Relaxed surfaces of Ga2Ti2O7 (C2/m)

Miller indices refer to the conventional cell with roughly a = 13.9 Å, b = 3.0 Å, c = 12.9 Å, beta = 109.9°. A slab's termination, or an adsorbate's site, needn't be the most stable one. Unless it was free, the lattice is the bulk crystal's, which may come from another functional.

A (001) slab (4 Ga, 14 O and 4 Ti atoms), relaxed in r2SCAN:
22
Lattice="2.9931 0 0 -1.4965 7.0056 0 0 0 26.5552" pbc="T T F"
O 0 2.108 7.335
Ti 1.497 1.728 8.354
O 0 0.73 9.305
O 1.497 3.196 9.562
O 0 5.634 10.285
Ga 0 3.831 10.454
Ti 1.497 6.766 10.986
O 1.497 0.807 11.643
O 0 3.23 12.192
O 1.497 5.598 12.538
Ga 1.497 2.122 13.061
Ga 0 4.884 13.494
O 0 1.408 14.017
O 1.497 3.775 14.364
O 0 6.198 14.912
Ti 0 0.24 15.569
Ga 1.497 3.175 16.101
O 1.497 1.371 16.27
O 0 3.81 16.994
O 1.497 6.275 17.25
Ti 0 5.278 18.201
O 1.497 4.897 19.221

A (100) slab (8 Ga, 28 O and 8 Ti atoms), relaxed in r2SCAN:
44
Lattice="2.9931 0 0 0 13.0989 0 0 0 30.5535" pbc="T T F"
O 0 9.6 7.307
Ti 1.497 9.118 8.264
O 0 7.957 9.081
O 1.497 10.312 9.706
O 1.497 1.36 10.61
Ga 0 7.168 10.73
Ga 0 10.437 10.941
O 0 3.845 11.042
O 1.497 6.227 11.086
Ti 0 1.955 11.496
O 0 8.742 11.853
O 1.497 11.028 12.078
Ti 1.497 4.423 12.186
O 0 0.353 12.772
O 1.497 2.719 12.771
Ga 1.497 12.549 13.214
O 0 5.164 13.259
Ga 1.497 9.128 13.278
O 1.497 7.373 14.002
O 0 9.832 14.195
Ti 0 6.371 14.754
O 1.497 11.967 14.948
O 1.497 5.378 15.605
Ti 0 10.974 15.799
O 0 7.513 16.359
O 1.497 9.972 16.551
Ga 1.497 4.796 17.34
Ga 1.497 8.217 17.275
O 0 12.18 17.295
O 1.497 1.527 17.782
O 0 3.893 17.781
Ti 1.497 12.921 18.368
O 1.497 6.316 18.476
O 0 8.603 18.7
Ti 0 2.291 19.057
O 0 0.401 19.512
O 1.497 11.118 19.467
Ga 0 6.907 19.612
Ga 0 10.176 19.823
O 1.497 2.886 19.944
O 1.497 7.033 20.848
O 0 9.388 21.473
Ti 1.497 8.227 22.29
O 0 7.745 23.246

A (10-1) slab (8 Ga, 28 O and 8 Ti atoms), relaxed in r2SCAN:
44
Lattice="2.9931 0 0 0 15.8723 0 0 0 25.3613" pbc="T T F"
O 0 9.06 7.328
O 0 2.624 7.501
Ga 1.497 8.98 8.236
O 1.497 4.855 8.389
Ti 1.497 2.905 8.517
Ga 0 5.926 8.897
O 1.497 0.835 9.038
O 1.497 7.234 9.145
O 1.497 14.224 9.054
Ti 0 15.559 9.291
O 1.497 10.152 9.773
O 0 3.055 9.968
O 0 12.414 10.737
Ti 1.497 13.536 10.844
O 0 5.802 10.86
Ti 0 10.224 11.019
O 0 15.009 10.986
Ga 1.497 7.166 11.21
O 0 8.39 11.231
Ga 0 4.009 11.481
O 1.497 10.552 12.261
O 1.497 3.825 12.533
O 1.497 13.606 12.828
O 1.497 6.878 13.101
Ga 0 13.421 13.88
O 0 9.041 14.13
Ga 1.497 10.264 14.151
Ti 0 7.207 14.342
O 0 2.422 14.375
Ti 1.497 3.894 14.517
O 0 11.629 14.502
O 0 5.017 14.624
O 0 14.376 15.394
O 1.497 7.279 15.588
Ti 0 1.871 16.07
O 1.497 10.197 16.217
O 1.497 0.723 16.323
O 1.497 3.207 16.307
Ga 0 11.505 16.464
Ti 1.497 14.526 16.844
O 1.497 12.576 16.972
Ga 1.497 8.451 17.125
O 0 14.807 17.86
O 0 8.37 18.034

A (20-1) slab (8 Ga, 28 O and 8 Ti atoms), relaxed in r2SCAN with the first 21 atoms held:
44
Lattice="2.9931 0 0 1.4965 12.7545 0 0 0 29.7822" pbc="T T F"
O 2.993 12.537 11.665
O 1.497 10.031 12.372
Ga 2.993 0.841 12.543
O 2.993 4.138 12.581
O 1.497 1.94 13.084
O 2.993 8.012 13.576
Ti 1.497 3.675 13.807
Ti 1.497 9.179 14.212
O 1.497 12.552 14.176
O 1.497 5.64 14.41
O 2.993 10.265 14.771
O 2.993 3.352 15.005
Ti 2.993 6.725 14.969
Ti 2.993 12.229 15.374
O 1.497 7.893 15.606
O 1.497 1.21 16.097
Ga 2.993 2.309 16.638
O 1.497 11.766 16.601
O 2.993 5.873 16.81
O 1.497 3.367 17.516
Ga 1.497 5.241 17.63
O 2.993 10.869 7.353
Ti 1.497 10.968 8.414
O 1.497 12.744 8.986
O 2.993 10.405 9.731
O 1.497 4.205 9.889
Ga 1.497 0.79 9.968
O 2.993 1.802 10.685
Ga 2.993 3.824 10.731
Ga 2.993 10.624 11.533
Ga 1.497 12.237 18.381
O 2.993 1.355 18.493
O 2.993 11.676 19.235
Ga 1.497 2.522 19.294
O 1.497 5.429 19.42
O 2.993 3.192 20.186
O 1.497 9.524 20.203
Ti 2.993 5.109 20.833
O 2.993 7.126 21.145
Ti 2.993 10.821 21.079
Ti 1.497 8.301 21.459
O 1.497 11.716 21.607
O 1.497 4.894 21.866
O 2.993 9.332 22.308
